Relaxed crystal structures

Mg15Si (P-6m2), relaxed in r2SCAN:
{"group": "P-6m2", "cell": {"a": 6.283, "c": 10.193}, "sites": [["Mg", "1a", 0, 0, 0], ["Mg", "2h", "1/3", "2/3", 0.2478], ["Mg", "3j", 0.5016, 0.4984, 0], ["Mg", "3k", 0.4974, 0.5026, 0.5], ["Mg", "6n", 0.8354, 0.1646, 0.2578], ["Si", "1b", 0, 0, 0.5]]}

Pt3Al (Pm-3m), no spin, relaxed in r2SCAN:
{"group": "Pm-3m", "cell": {"a": 3.889}, "sites": [["Al", "1a", 0, 0, 0], ["Pt", "3c", 0, 0.5, 0.5]]}

Mg8Sn (I4/mmm), relaxed in r2SCAN:
{"group": "I4/mmm", "cell": {"a": 9.582, "c": 4.425}, "sites": [["Mg", "8h", 0.3338, 0.3338, 0], ["Mg", "8i", 0.3334, 0, 0], ["Sn", "2a", 0, 0, 0]]}

Mg8Sn (Cmcm), relaxed in r2SCAN:
{"group": "Cmcm", "cell": {"a": 9.572, "b": 16.407, "c": 5.175}, "sites": [["Sn", "4c", 0, 0.1107, 0.25], ["Mg", "4c", 0, 0.4437, 0.25], ["Mg", "4c", 0, 0.7776, 0.25], ["Mg", "8g", 0.3347, 0.1118, 0.25], ["Mg", "8g", 0.3331, 0.4435, 0.25], ["Mg", "8g", 0.3337, 0.7764, 0.25]]}
